Relaxed structures from a DFT study of an adlayer of CO on N-terminated ε-TaN(10-11)

They can include metastable forms and reference structures, such as a clean host or a free molecule. Learned potentials proposed many of the starting structures, and made any amorphous part.

A slab (C14N48O14Ta48), relaxed in rev-vdW-DF2 with the first 56 atoms held:
124
Lattice="10.7408 0 0 0 10.4199 0 0 0 25" pbc="T T F"
N 3.712 1.023 6
N 9.083 3.628 6
N 3.712 6.233 6
N 9.083 8.838 6
Ta 5.541 0 6.553
Ta 0.17 2.605 6.553
Ta 5.541 5.21 6.553
Ta 0.17 7.815 6.553
Ta 2.224 0 6.961
N 7.594 0.559 6.961
Ta 7.594 2.605 6.961
N 2.224 3.164 6.961
Ta 2.224 5.21 6.961
N 7.594 5.769 6.961
Ta 7.594 7.815 6.961
N 2.224 8.374 6.961
Ta 9.648 0 7.369
Ta 4.277 2.605 7.369
Ta 9.648 5.21 7.369
Ta 4.277 7.815 7.369
N 0.735 1.023 7.922
N 6.106 3.628 7.922
N 0.735 6.233 7.922
N 6.106 8.838 7.922
N 5.292 1.023 8.447
N 10.662 3.628 8.447
N 5.292 6.233 8.447
N 10.662 8.838 8.447
Ta 7.12 0 9
Ta 1.75 2.605 9
Ta 7.12 5.21 9
Ta 1.75 7.815 9
Ta 3.803 0 9.408
N 9.174 0.559 9.408
Ta 9.174 2.605 9.408
N 3.803 3.164 9.408
Ta 3.803 5.21 9.408
N 9.174 5.769 9.408
Ta 9.174 7.815 9.408
N 3.803 8.374 9.408
Ta 0.486 0 9.816
Ta 5.857 2.605 9.816
Ta 0.486 5.21 9.816
Ta 5.857 7.815 9.816
N 2.315 1.023 10.369
N 7.685 3.628 10.369
N 2.315 6.233 10.369
N 7.685 8.838 10.369
N 6.872 1.023 10.894
N 1.501 3.628 10.894
N 6.872 6.233 10.894
N 1.501 8.838 10.894
Ta 8.7 0 11.447
Ta 3.33 2.605 11.447
Ta 8.7 5.21 11.447
Ta 3.33 7.815 11.447
N 0.022 0.58 11.824
N 5.382 3.168 11.838
Ta 5.37 5.205 11.812
N 5.384 8.384 11.839
Ta 5.373 10.415 11.817
Ta 0.013 2.609 11.863
N 0.018 5.778 11.859
Ta 0.01 7.816 11.872
Ta 7.445 2.623 12.266
Ta 2.07 5.204 12.279
Ta 7.446 7.829 12.272
Ta 2.074 10.409 12.268
N 3.902 0.994 12.768
N 9.275 3.627 12.822
N 3.901 6.208 12.772
N 9.264 8.833 12.819
N 8.407 1 13.324
N 8.437 6.196 13.345
N 3.078 3.57 13.36
N 3.052 8.768 13.376
Ta 4.963 2.507 13.906
Ta 10.313 5.2 13.901
Ta 4.966 7.726 13.907
Ta 10.305 10.379 13.876
N 1.578 0.534 14.239
N 6.931 3.154 14.242
N 6.958 8.394 14.232
N 1.573 5.765 14.258
Ta 6.981 0.002 14.434
Ta 1.66 2.539 14.395
Ta 6.975 5.202 14.401
Ta 1.591 7.794 14.44
Ta 8.881 2.545 14.759
Ta 3.624 5.146 14.769
Ta 8.945 7.736 14.777
Ta 3.606 10.351 14.774
N 5.355 0.966 15.101
N 5.37 6.185 15.081
N 10.729 3.615 15.418
N 10.692 8.932 15.391
C 9.533 0.755 15.691
C 9.873 6.342 16.041
C 4.563 8.879 16.033
C 4.643 3.768 16.057
C 2.291 2.326 16.412
C 7.278 5.141 16.52
C 2.109 7.582 16.519
C 7.025 10.306 16.612
C 10.729 3.532 16.681
C 8.216 7.799 16.736
C 10.553 9.352 16.734
C 8.227 2.484 16.759
C 2.95 5.052 16.758
C 2.977 10.241 16.772
O 9.947 0.243 16.851
O 5.134 3.267 16.994
O 10.348 5.898 17.032
O 5.014 8.382 16.996
O 2.521 2.334 17.549
O 2.409 7.546 17.627
O 7.317 5.166 17.669
O 6.949 10.397 17.747
O 0.024 3.375 17.826
O 0.088 8.795 17.752
O 8.004 2.401 17.884
O 2.703 4.946 17.877
O 7.947 7.754 17.857
O 2.779 10.161 17.904

A slab (C16N48O16Ta48), relaxed in rev-vdW-DF2 with the first 56 atoms held:
128
Lattice="10.7408 0 0 0 10.4199 0 0 0 25" pbc="T T F"
N 3.712 1.023 6
N 9.083 3.628 6
N 3.712 6.233 6
N 9.083 8.838 6
Ta 5.541 0 6.553
Ta 0.17 2.605 6.553
Ta 5.541 5.21 6.553
Ta 0.17 7.815 6.553
Ta 2.224 0 6.961
N 7.594 0.559 6.961
Ta 7.594 2.605 6.961
N 2.224 3.164 6.961
Ta 2.224 5.21 6.961
N 7.594 5.769 6.961
Ta 7.594 7.815 6.961
N 2.224 8.374 6.961
Ta 9.648 0 7.369
Ta 4.277 2.605 7.369
Ta 9.648 5.21 7.369
Ta 4.277 7.815 7.369
N 0.735 1.023 7.922
N 6.106 3.628 7.922
N 0.735 6.233 7.922
N 6.106 8.838 7.922
N 5.292 1.023 8.447
N 10.662 3.628 8.447
N 5.292 6.233 8.447
N 10.662 8.838 8.447
Ta 7.12 0 9
Ta 1.75 2.605 9
Ta 7.12 5.21 9
Ta 1.75 7.815 9
Ta 3.803 0 9.408
N 9.174 0.559 9.408
Ta 9.174 2.605 9.408
N 3.803 3.164 9.408
Ta 3.803 5.21 9.408
N 9.174 5.769 9.408
Ta 9.174 7.815 9.408
N 3.803 8.374 9.408
Ta 0.486 0 9.816
Ta 5.857 2.605 9.816
Ta 0.486 5.21 9.816
Ta 5.857 7.815 9.816
N 2.315 1.023 10.369
N 7.685 3.628 10.369
N 2.315 6.233 10.369
N 7.685 8.838 10.369
N 6.872 1.023 10.894
N 1.501 3.628 10.894
N 6.872 6.233 10.894
N 1.501 8.838 10.894
Ta 8.7 0 11.447
Ta 3.33 2.605 11.447
Ta 8.7 5.21 11.447
Ta 3.33 7.815 11.447
N 0.015 0.575 11.842
N 5.385 3.179 11.842
N 0.015 5.785 11.842
N 5.385 8.389 11.842
Ta 5.385 0.001 11.86
Ta 0.015 2.606 11.86
Ta 5.385 5.211 11.86
Ta 0.015 7.816 11.86
Ta 2.071 0.003 12.263
Ta 7.441 2.608 12.263
Ta 2.071 5.213 12.263
Ta 7.441 7.818 12.263
N 3.891 1.012 12.789
N 9.261 3.618 12.789
N 3.891 6.223 12.789
N 9.261 8.828 12.789
N 8.439 0.981 13.357
N 3.069 3.586 13.357
N 8.439 6.191 13.357
N 3.069 8.796 13.357
Ta 4.927 2.566 13.899
Ta 10.297 5.171 13.899
Ta 4.927 7.776 13.899
Ta 10.297 10.381 13.899
N 1.547 0.536 14.22
N 6.918 3.141 14.22
N 1.547 5.746 14.22
N 6.918 8.351 14.22
Ta 1.646 2.563 14.397
Ta 7.017 5.168 14.398
Ta 1.646 7.773 14.397
Ta 7.017 10.378 14.397
Ta 8.883 2.57 14.758
Ta 3.513 5.175 14.758
Ta 8.883 7.779 14.758
Ta 3.513 10.384 14.758
N 5.358 1.046 15.434
N 10.728 3.651 15.434
N 5.358 6.256 15.434
N 10.728 8.861 15.434
C 9.933 1.014 15.849
C 4.563 3.619 15.849
C 9.933 6.224 15.849
C 4.563 8.828 15.849
C 2.244 2.228 16.413
C 7.615 4.833 16.413
C 2.244 7.438 16.413
C 7.616 10.043 16.412
C 5.365 1.06 16.71
C 8.215 2.293 16.696
C 10.735 3.666 16.71
C 2.845 4.898 16.695
C 5.364 6.271 16.71
C 8.215 7.503 16.695
C 10.735 8.876 16.71
C 2.846 10.108 16.696
O 10.448 0.729 16.904
O 5.078 3.335 16.904
O 10.447 5.939 16.904
O 5.077 8.544 16.903
O 2.48 2.203 17.544
O 7.852 4.809 17.544
O 2.48 7.413 17.544
O 7.852 10.018 17.544
O 5.376 0.858 17.847
O 8.03 2.162 17.829
O 0.006 3.463 17.847
O 2.661 4.766 17.829
O 5.375 6.067 17.847
O 8.029 7.371 17.828
O 0.006 8.673 17.847
O 2.661 9.976 17.829

A slab (C16N48O16Ta48), relaxed in rev-vdW-DF2 with the first 56 atoms held:
128
Lattice="10.7408 0 0 0 10.4199 0 0 0 25" pbc="T T F"
N 3.712 1.023 6
N 9.083 3.628 6
N 3.712 6.233 6
N 9.083 8.838 6
Ta 5.541 0 6.553
Ta 0.17 2.605 6.553
Ta 5.541 5.21 6.553
Ta 0.17 7.815 6.553
Ta 2.224 0 6.961
N 7.594 0.559 6.961
Ta 7.594 2.605 6.961
N 2.224 3.164 6.961
Ta 2.224 5.21 6.961
N 7.594 5.769 6.961
Ta 7.594 7.815 6.961
N 2.224 8.374 6.961
Ta 9.648 0 7.369
Ta 4.277 2.605 7.369
Ta 9.648 5.21 7.369
Ta 4.277 7.815 7.369
N 0.735 1.023 7.922
N 6.106 3.628 7.922
N 0.735 6.233 7.922
N 6.106 8.838 7.922
N 5.292 1.023 8.447
N 10.662 3.628 8.447
N 5.292 6.233 8.447
N 10.662 8.838 8.447
Ta 7.12 0 9
Ta 1.75 2.605 9
Ta 7.12 5.21 9
Ta 1.75 7.815 9
Ta 3.803 0 9.408
N 9.174 0.559 9.408
Ta 9.174 2.605 9.408
N 3.803 3.164 9.408
Ta 3.803 5.21 9.408
N 9.174 5.769 9.408
Ta 9.174 7.815 9.408
N 3.803 8.374 9.408
Ta 0.486 0 9.816
Ta 5.857 2.605 9.816
Ta 0.486 5.21 9.816
Ta 5.857 7.815 9.816
N 2.315 1.023 10.369
N 7.685 3.628 10.369
N 2.315 6.233 10.369
N 7.685 8.838 10.369
N 6.872 1.023 10.894
N 1.501 3.628 10.894
N 6.872 6.233 10.894
N 1.501 8.838 10.894
Ta 8.7 0 11.447
Ta 3.33 2.605 11.447
Ta 8.7 5.21 11.447
Ta 3.33 7.815 11.447
N 0.016 0.575 11.842
N 5.386 3.18 11.842
N 0.016 5.784 11.842
N 5.386 8.389 11.842
Ta 5.386 0.001 11.86
Ta 0.016 2.606 11.86
Ta 5.386 5.211 11.86
Ta 0.016 7.816 11.86
Ta 2.072 0.004 12.264
Ta 7.443 2.609 12.263
Ta 2.072 5.213 12.264
Ta 7.443 7.818 12.264
N 3.893 1.013 12.788
N 9.263 3.618 12.788
N 3.893 6.223 12.788
N 9.263 8.828 12.788
N 8.442 0.982 13.357
N 3.072 3.587 13.357
N 8.442 6.192 13.357
N 3.072 8.797 13.357
Ta 4.931 2.566 13.898
Ta 10.301 5.171 13.898
Ta 4.931 7.776 13.898
Ta 10.301 10.381 13.898
N 1.552 0.536 14.221
N 6.922 3.141 14.221
N 1.551 5.746 14.221
N 6.922 8.351 14.221
Ta 1.651 2.563 14.397
Ta 7.021 5.168 14.397
Ta 1.65 7.773 14.397
Ta 7.021 10.378 14.397
Ta 8.889 2.57 14.758
Ta 3.518 5.176 14.758
Ta 8.889 7.781 14.758
Ta 3.519 10.386 14.758
N 5.364 1.048 15.434
N 10.734 3.652 15.434
N 5.364 6.257 15.434
N 10.734 8.863 15.434
C 9.943 1.014 15.844
C 4.574 3.621 15.845
C 9.946 6.227 15.846
C 4.575 8.832 15.847
C 2.26 2.232 16.409
C 7.631 4.836 16.409
C 2.26 7.443 16.409
C 7.629 10.047 16.41
C 5.382 1.071 16.71
C 8.235 2.296 16.7
C 0.011 3.67 16.709
C 2.863 4.901 16.7
C 5.382 6.276 16.709
C 8.234 7.506 16.7
C 0.012 8.887 16.71
C 2.864 10.112 16.7
O 10.463 0.73 16.898
O 5.093 3.337 16.898
O 10.466 5.945 16.899
O 5.095 8.55 16.9
O 2.503 2.207 17.54
O 7.875 4.811 17.539
O 2.503 7.418 17.54
O 7.872 10.022 17.54
O 5.402 0.867 17.846
O 8.061 2.164 17.835
O 0.031 3.47 17.846
O 2.688 4.771 17.835
O 5.402 6.074 17.846
O 8.059 7.375 17.835
O 0.032 8.68 17.846
O 2.69 9.981 17.835

A slab (C17N48O17Ta48), relaxed in rev-vdW-DF2 with the first 56 atoms held:
130
Lattice="10.7408 0 0 0 10.4199 0 0 0 25" pbc="T T F"
N 3.712 1.023 6
N 9.083 3.628 6
N 3.712 6.233 6
N 9.083 8.838 6
Ta 5.541 0 6.553
Ta 0.17 2.605 6.553
Ta 5.541 5.21 6.553
Ta 0.17 7.815 6.553
Ta 2.224 0 6.961
N 7.594 0.559 6.961
Ta 7.594 2.605 6.961
N 2.224 3.164 6.961
Ta 2.224 5.21 6.961
N 7.594 5.769 6.961
Ta 7.594 7.815 6.961
N 2.224 8.374 6.961
Ta 9.648 0 7.369
Ta 4.277 2.605 7.369
Ta 9.648 5.21 7.369
Ta 4.277 7.815 7.369
N 0.735 1.023 7.922
N 6.106 3.628 7.922
N 0.735 6.233 7.922
N 6.106 8.838 7.922
N 5.292 1.023 8.447
N 10.662 3.628 8.447
N 5.292 6.233 8.447
N 10.662 8.838 8.447
Ta 7.12 0 9
Ta 1.75 2.605 9
Ta 7.12 5.21 9
Ta 1.75 7.815 9
Ta 3.803 0 9.408
N 9.174 0.559 9.408
Ta 9.174 2.605 9.408
N 3.803 3.164 9.408
Ta 3.803 5.21 9.408
N 9.174 5.769 9.408
Ta 9.174 7.815 9.408
N 3.803 8.374 9.408
Ta 0.486 0 9.816
Ta 5.857 2.605 9.816
Ta 0.486 5.21 9.816
Ta 5.857 7.815 9.816
N 2.315 1.023 10.369
N 7.685 3.628 10.369
N 2.315 6.233 10.369
N 7.685 8.838 10.369
N 6.872 1.023 10.894
N 1.501 3.628 10.894
N 6.872 6.233 10.894
N 1.501 8.838 10.894
Ta 8.7 0 11.447
Ta 3.33 2.605 11.447
Ta 8.7 5.21 11.447
Ta 3.33 7.815 11.447
N 0.029 0.559 11.845
N 5.407 3.17 11.823
N 0.013 5.783 11.839
N 5.377 8.399 11.847
Ta 5.357 0.024 11.868
Ta 0.023 2.611 11.876
Ta 5.387 5.2 11.86
Ta 0.011 7.82 11.87
Ta 7.472 2.59 12.241
Ta 2.086 5.234 12.242
Ta 7.435 7.818 12.258
Ta 2.139 10.39 12.275
N 3.883 1.051 12.771
N 9.281 3.627 12.832
N 3.907 6.218 12.82
N 9.234 8.811 12.799
N 3.083 3.64 13.284
N 8.384 0.965 13.363
N 8.39 6.187 13.367
N 3.096 8.816 13.521
Ta 4.967 2.503 13.893
Ta 10.305 5.203 13.95
Ta 4.967 7.785 13.879
Ta 10.241 10.406 13.856
N 1.503 0.552 14.129
N 1.587 5.856 14.135
N 6.997 3.06 14.218
Ta 1.636 2.619 14.273
N 6.953 8.368 14.253
Ta 6.917 5.095 14.372
Ta 1.523 7.822 14.469
Ta 6.932 10.398 14.505
Ta 8.93 7.783 14.698
Ta 8.925 2.459 14.759
Ta 3.507 5.154 14.839
N 5.324 6.265 15.23
C 2.221 0.49 15.312
N 10.646 8.899 15.299
N 5.299 1.059 15.465
C 0.469 3.982 15.482
C 4.273 3.338 15.657
Ta 3.847 9.65 15.72
O 1.803 4.038 15.846
C 9.251 5.373 15.854
C 6.405 6.527 16.032
C 10.438 10.131 16.03
O 1.882 1.513 16.051
N 10.477 3.086 16.346
C 0.998 6.808 16.367
C 6.624 4.331 16.458
C 7.47 10.058 16.541
C 8.26 2.071 16.722
C 5.22 1.588 16.764
O 4.389 2.736 16.846
C 8.954 7.768 16.924
O 9.112 5.2 17.019
C 3.61 5.407 16.996
C 2.89 8.365 17.03
O 6.534 7.007 17.13
O 10.608 10.357 17.195
O 0.778 6.277 17.355
C 5.1 9.1 17.437
C 0.066 2.892 17.538
C 3.246 0.199 17.593
O 6.558 4.124 17.58
O 7.777 9.933 17.646
O 5.731 1.224 17.793
O 8.266 2.013 17.872
O 9.236 7.772 18.023
O 3.757 5.329 18.124
O 2.59 7.928 18.075
O 5.349 8.874 18.533
O 2.824 0.538 18.596
O 0.374 2.71 18.636

A slab (C17N48O17Ta48), relaxed in rev-vdW-DF2 with the first 56 atoms held:
130
Lattice="10.7408 0 0 0 10.4199 0 0 0 25" pbc="T T F"
N 3.712 1.023 6
N 9.083 3.628 6
N 3.712 6.233 6
N 9.083 8.838 6
Ta 5.541 0 6.553
Ta 0.17 2.605 6.553
Ta 5.541 5.21 6.553
Ta 0.17 7.815 6.553
Ta 2.224 0 6.961
N 7.594 0.559 6.961
Ta 7.594 2.605 6.961
N 2.224 3.164 6.961
Ta 2.224 5.21 6.961
N 7.594 5.769 6.961
Ta 7.594 7.815 6.961
N 2.224 8.374 6.961
Ta 9.648 0 7.369
Ta 4.277 2.605 7.369
Ta 9.648 5.21 7.369
Ta 4.277 7.815 7.369
N 0.735 1.023 7.922
N 6.106 3.628 7.922
N 0.735 6.233 7.922
N 6.106 8.838 7.922
N 5.292 1.023 8.447
N 10.662 3.628 8.447
N 5.292 6.233 8.447
N 10.662 8.838 8.447
Ta 7.12 0 9
Ta 1.75 2.605 9
Ta 7.12 5.21 9
Ta 1.75 7.815 9
Ta 3.803 0 9.408
N 9.174 0.559 9.408
Ta 9.174 2.605 9.408
N 3.803 3.164 9.408
Ta 3.803 5.21 9.408
N 9.174 5.769 9.408
Ta 9.174 7.815 9.408
N 3.803 8.374 9.408
Ta 0.486 0 9.816
Ta 5.857 2.605 9.816
Ta 0.486 5.21 9.816
Ta 5.857 7.815 9.816
N 2.315 1.023 10.369
N 7.685 3.628 10.369
N 2.315 6.233 10.369
N 7.685 8.838 10.369
N 6.872 1.023 10.894
N 1.501 3.628 10.894
N 6.872 6.233 10.894
N 1.501 8.838 10.894
Ta 8.7 0 11.447
Ta 3.33 2.605 11.447
Ta 8.7 5.21 11.447
Ta 3.33 7.815 11.447
N 5.382 3.15 11.843
Ta 5.384 5.196 11.836
N 5.387 8.385 11.845
Ta 5.385 10.405 11.826
N 0.018 0.592 11.854
Ta 10.735 2.622 11.866
N 0.008 5.802 11.859
Ta 10.74 7.848 11.898
Ta 2.09 0 12.234
Ta 7.454 2.588 12.275
Ta 2.057 5.213 12.27
Ta 7.491 7.808 12.303
N 3.914 0.987 12.783
N 9.269 3.645 12.835
N 3.883 6.207 12.788
N 9.263 8.887 12.751
N 3.071 3.58 13.326
N 8.418 6.182 13.322
N 8.441 0.998 13.436
N 3.08 8.856 13.377
Ta 4.907 2.509 13.874
Ta 10.277 5.285 13.907
Ta 4.86 7.746 13.863
Ta 10.318 10.385 13.98
N 1.579 0.7 14.089
N 6.86 3.144 14.225
Ta 6.915 5.163 14.207
N 1.557 5.727 14.246
N 6.816 8.302 14.234
Ta 1.654 2.668 14.436
Ta 1.654 7.807 14.364
Ta 7.054 10.253 14.446
Ta 3.575 5.118 14.744
Ta 8.816 2.667 14.825
Ta 3.295 10.398 15.015
N 5.305 0.838 15.127
N 5.354 6.158 15.152
N 10.7 3.76 15.436
C 1.137 9.54 15.496
N 8.941 9.559 15.45
C 4.123 8.46 15.84
C 10.347 1.11 15.855
C 4.604 3.691 15.945
C 9.909 6.533 15.855
Ta 7.974 7.577 15.896
C 6.075 0.611 16.232
C 6.177 6.285 16.335
C 2.309 2.498 16.417
O 1.71 10.144 16.442
C 8.184 3.844 16.487
C 8.257 1.599 16.583
C 1.8 7.61 16.557
C 0.097 3.897 16.687
O 0.029 6.247 16.676
C 9.296 9.086 16.685
C 3.093 5.234 16.816
O 0.045 1.294 16.928
O 5.175 3.21 16.855
O 4.462 8.179 16.949
C 3.759 0.223 17.365
O 5.806 0.672 17.412
O 5.8 5.808 17.396
C 7.034 8.489 17.528
O 2.53 2.494 17.558
O 7.926 4.193 17.555
O 10.035 9.341 17.593
O 8.241 1.311 17.706
O 1.937 7.753 17.682
O 0.161 3.9 17.839
C 8.5 6.763 17.809
O 2.905 5.155 17.944
O 3.487 0.048 18.457
O 6.662 8.87 18.544
O 8.881 6.516 18.856

A slab (C17N48O17Ta48), relaxed in rev-vdW-DF2 with the first 56 atoms held:
130
Lattice="10.7408 0 0 0 10.4199 0 0 0 25" pbc="T T F"
N 3.712 1.023 6
N 9.083 3.628 6
N 3.712 6.233 6
N 9.083 8.838 6
Ta 5.541 0 6.553
Ta 0.17 2.605 6.553
Ta 5.541 5.21 6.553
Ta 0.17 7.815 6.553
Ta 2.224 0 6.961
N 7.594 0.559 6.961
Ta 7.594 2.605 6.961
N 2.224 3.164 6.961
Ta 2.224 5.21 6.961
N 7.594 5.769 6.961
Ta 7.594 7.815 6.961
N 2.224 8.374 6.961
Ta 9.648 0 7.369
Ta 4.277 2.605 7.369
Ta 9.648 5.21 7.369
Ta 4.277 7.815 7.369
N 0.735 1.023 7.922
N 6.106 3.628 7.922
N 0.735 6.233 7.922
N 6.106 8.838 7.922
N 5.292 1.023 8.447
N 10.662 3.628 8.447
N 5.292 6.233 8.447
N 10.662 8.838 8.447
Ta 7.12 0 9
Ta 1.75 2.605 9
Ta 7.12 5.21 9
Ta 1.75 7.815 9
Ta 3.803 0 9.408
N 9.174 0.559 9.408
Ta 9.174 2.605 9.408
N 3.803 3.164 9.408
Ta 3.803 5.21 9.408
N 9.174 5.769 9.408
Ta 9.174 7.815 9.408
N 3.803 8.374 9.408
Ta 0.486 0 9.816
Ta 5.857 2.605 9.816
Ta 0.486 5.21 9.816
Ta 5.857 7.815 9.816
N 2.315 1.023 10.369
N 7.685 3.628 10.369
N 2.315 6.233 10.369
N 7.685 8.838 10.369
N 6.872 1.023 10.894
N 1.501 3.628 10.894
N 6.872 6.233 10.894
N 1.501 8.838 10.894
Ta 8.7 0 11.447
Ta 3.33 2.605 11.447
Ta 8.7 5.21 11.447
Ta 3.33 7.815 11.447
N 5.38 3.141 11.829
Ta 5.367 5.191 11.806
N 5.386 8.386 11.838
Ta 5.377 10.412 11.828
N 0.005 0.578 11.851
Ta 10.733 2.612 11.885
N 0.013 5.793 11.873
Ta 0.004 7.829 11.896
Ta 2.057 0.003 12.227
Ta 7.468 2.579 12.277
Ta 2.071 5.215 12.275
Ta 7.472 7.836 12.29
N 3.885 1 12.771
N 3.903 6.209 12.783
N 9.241 8.868 12.792
N 9.26 3.622 12.89
N 8.422 1.005 13.332
N 3.079 3.598 13.328
N 8.44 6.251 13.3
N 3.072 8.806 13.31
Ta 4.898 2.553 13.879
Ta 4.917 7.748 13.888
Ta 10.287 5.267 13.966
Ta 6.918 5.107 14.077
N 1.524 0.556 14.163
N 1.624 5.738 14.245
N 6.876 8.423 14.235
Ta 10.097 10.108 14.182
N 6.886 3.099 14.27
Ta 1.673 2.611 14.388
Ta 1.672 7.83 14.357
Ta 6.914 10.414 14.354
Ta 3.643 5.136 14.748
Ta 3.547 10.388 14.739
Ta 8.72 2.507 15
N 5.286 1.024 15.209
C 1.317 9.915 15.21
N 5.547 6.165 15.269
N 10.702 3.512 15.412
C 8.443 5.272 15.599
C 8.773 0.513 15.667
Ta 7.869 7.371 15.721
N 9.52 8.561 15.735
C 4.318 8.597 15.844
C 10.561 6.139 15.893
C 4.622 3.738 16.017
O 0.557 10.413 16.138
C 6.038 0.482 16.29
C 2.258 2.418 16.411
O 8.428 4.259 16.41
C 1.781 7.856 16.542
C 6.079 6.276 16.606
C 10.652 3.469 16.682
C 3.256 0.034 16.831
C 3.032 5.275 16.774
O 8.914 0.032 16.942
O 5.144 3.229 16.933
O 0.126 6.056 17.013
O 4.59 8.225 16.955
C 9.559 9.195 16.984
C 8.083 2.277 17.075
C 7.08 8.41 17.431
O 5.862 0.632 17.465
O 2.472 2.474 17.548
O 5.679 5.76 17.607
C 8.439 6.551 17.696
O 1.902 7.992 17.665
O 10.718 3.429 17.838
O 2.761 5.225 17.888
O 9.921 8.766 18.05
O 3.114 10.336 17.958
O 7.902 2.277 18.198
O 6.783 8.789 18.464
O 8.543 6.035 18.704

A slab (C17N48O17Ta48), relaxed in rev-vdW-DF2 with the first 56 atoms held:
130
Lattice="10.7408 0 0 0 10.4199 0 0 0 25" pbc="T T F"
N 3.712 1.023 6
N 9.083 3.628 6
N 3.712 6.233 6
N 9.083 8.838 6
Ta 5.541 0 6.553
Ta 0.17 2.605 6.553
Ta 5.541 5.21 6.553
Ta 0.17 7.815 6.553
Ta 2.224 0 6.961
N 7.594 0.559 6.961
Ta 7.594 2.605 6.961
N 2.224 3.164 6.961
Ta 2.224 5.21 6.961
N 7.594 5.769 6.961
Ta 7.594 7.815 6.961
N 2.224 8.374 6.961
Ta 9.648 0 7.369
Ta 4.277 2.605 7.369
Ta 9.648 5.21 7.369
Ta 4.277 7.815 7.369
N 0.735 1.023 7.922
N 6.106 3.628 7.922
N 0.735 6.233 7.922
N 6.106 8.838 7.922
N 5.292 1.023 8.447
N 10.662 3.628 8.447
N 5.292 6.233 8.447
N 10.662 8.838 8.447
Ta 7.12 0 9
Ta 1.75 2.605 9
Ta 7.12 5.21 9
Ta 1.75 7.815 9
Ta 3.803 0 9.408
N 9.174 0.559 9.408
Ta 9.174 2.605 9.408
N 3.803 3.164 9.408
Ta 3.803 5.21 9.408
N 9.174 5.769 9.408
Ta 9.174 7.815 9.408
N 3.803 8.374 9.408
Ta 0.486 0 9.816
Ta 5.857 2.605 9.816
Ta 0.486 5.21 9.816
Ta 5.857 7.815 9.816
N 2.315 1.023 10.369
N 7.685 3.628 10.369
N 2.315 6.233 10.369
N 7.685 8.838 10.369
N 6.872 1.023 10.894
N 1.501 3.628 10.894
N 6.872 6.233 10.894
N 1.501 8.838 10.894
Ta 8.7 0 11.447
Ta 3.33 2.605 11.447
Ta 8.7 5.21 11.447
Ta 3.33 7.815 11.447
N 5.375 3.161 11.831
Ta 5.377 5.208 11.833
N 0.013 5.802 11.825
N 5.4 8.384 11.837
Ta 5.375 0.008 11.862
N 0.031 0.576 11.858
Ta 0.011 2.601 11.88
Ta 0.002 7.845 11.855
Ta 7.439 2.583 12.251
Ta 2.063 5.213 12.26
Ta 7.511 7.803 12.276
Ta 2.117 10.417 12.306
N 3.904 1.043 12.764
N 9.243 3.604 12.811
N 3.883 6.214 12.781
N 9.272 8.865 12.764
N 3.085 8.798 13.326
N 8.401 0.939 13.435
N 3.024 3.585 13.383
N 8.454 6.176 13.401
Ta 4.886 2.546 13.885
Ta 10.304 5.193 13.857
Ta 4.935 7.829 13.854
Ta 10.305 10.321 13.903
N 6.86 3.141 14.15
Ta 6.871 5.141 14.171
N 1.521 5.759 14.209
N 6.995 8.305 14.182
N 1.638 0.571 14.321
Ta 1.591 7.845 14.334
Ta 1.532 2.625 14.431
Ta 6.865 10.328 14.389
Ta 8.838 2.633 14.81
Ta 3.512 5.179 14.759
N 5.4 6.229 15.152
N 10.631 3.666 15.254
C 1.395 9.879 15.297
N 5.38 1.243 15.379
Ta 8.422 7.334 15.398
C 5.024 9.173 15.534
Ta 3.482 0.208 15.71
C 4.568 3.879 16.02
C 10.5 4.839 16.019
N 10.554 7.65 15.963
C 9.8 10.276 15.957
C 6.49 1.264 16.223
C 6.262 6.589 16.248
C 2.612 7.51 16.19
O 6.128 9.387 16.188
C 7.943 3.851 16.288
C 1.355 2.384 16.568
O 1.619 10.273 16.562
C 2.804 4.924 16.723
C 9.13 2.102 16.877
O 5.079 3.517 17.011
C 7.943 8.556 17.116
O 9.882 10.189 17.113
O 0.025 5.042 17.173
C 0.099 7.734 17.162
O 7.403 4.166 17.263
O 2.913 7.496 17.309
O 6.547 1.376 17.417
C 8.543 6.405 17.361
O 5.863 6.54 17.391
C 3.619 1.48 17.461
C 4.103 9.719 17.533
O 1.116 2.485 17.686
O 2.645 4.805 17.859
O 9.188 2.081 18.018
O 7.736 9.001 18.151
O 0.352 7.843 18.296
O 3.626 1.896 18.523
O 8.562 6.163 18.476
O 4.46 9.3 18.534
